Relaxed crystal structures

Zn2NHF2 (Cc), relaxed in r2SCAN:
{"group": "Cc", "cell": {"a": 9.985, "b": 5.733, "c": 5.525, "beta": 82.31}, "sites": [["Zn", "4a", 0.167, 0.1178, 0], ["Zn", "4a", 0.8319, 0.1739, -0.0658], ["N", "4a", 0.1793, 0.1794, 0.3342], ["H", "4a", 0.098, 0.2764, 0.4062], ["F", "4a", 0.8255, 0.1582, 0.3045], ["F", "4a", 0.0138, 0.2729, 0.8655]]}

Zn2(NH2)F3 (Pmn21), relaxed in r2SCAN:
{"group": "Pmn2_1", "cell": {"a": 4.116, "b": 5.982, "c": 7.373}, "sites": [["Zn", "2a", 0, 0.8553, 0.863], ["Zn", "2a", 0, 0.3444, 0.6509], ["N", "2a", 0, 0.178, 0.8757], ["H", "4b", 0.1944, 0.2268, 0.9515], ["F", "2a", 0, 0.6646, 0.0876], ["F", "2a", 0, 0.208, 0.4032], ["F", "2a", 0, 0.671, 0.6461]]}

Zn2(NH2)F3 (P21/m), relaxed in r2SCAN:
{"group": "P2_1/m", "cell": {"a": 6.396, "b": 3.896, "c": 7.031, "beta": 101.72}, "sites": [["Zn", "2e", 0.068, 0.25, 0.3224], ["Zn", "2e", 0.5861, 0.25, 0.3375], ["N", "2e", 0.783, 0.25, 0.1596], ["H", "4f", 0.7586, 0.0454, 0.0678], ["F", "2e", 0.2949, 0.25, 0.1738], ["F", "2e", 0.3924, 0.25, 0.5569], ["F", "2e", 0.8945, 0.25, 0.5802]]}

Zn2(NH2)F3 (Cmcm), relaxed in r2SCAN:
{"group": "Cmcm", "cell": {"a": 4.158, "b": 9.733, "c": 9.981}, "sites": [["Zn", "8f", 0, 0.2019, 0.1109], ["N", "4c", 0, 0.0636, 0.25], ["H", "8g", 0.1949, 0.0003, 0.25], ["F", "4c", 0, 0.3524, 0.25], ["F", "8f", 0, 0.2843, 0.5664]]}

Zn(OH)F (Cmc21), relaxed in r2SCAN:
{"group": "Cmc2_1", "cell": {"a": 3.174, "b": 12.714, "c": 3.931}, "sites": [["Zn", "4a", 0, 0.6594, 0.25], ["O", "4a", 0, 0.0714, 0.2418], ["H", "4a", 0, 0.0192, 0.429], ["F", "4a", 0, 0.2875, 0.2526]]}

Zn2(NH2)F3 (Amm2), relaxed in r2SCAN:
{"group": "Amm2", "cell": {"a": 3.833, "b": 3.269, "c": 13.814}, "sites": [["Zn", "2a", 0, 0, 0.663], ["Zn", "2b", 0.5, 0, 0.3368], ["N", "2a", 0, 0, 0.088], ["H", "4c", 0.2064, 0, 0.0416], ["F", "2a", 0, 0, 0.3012], ["F", "2b", 0.5, 0, 0.9183], ["F", "2b", 0.5, 0, 0.7268]]}
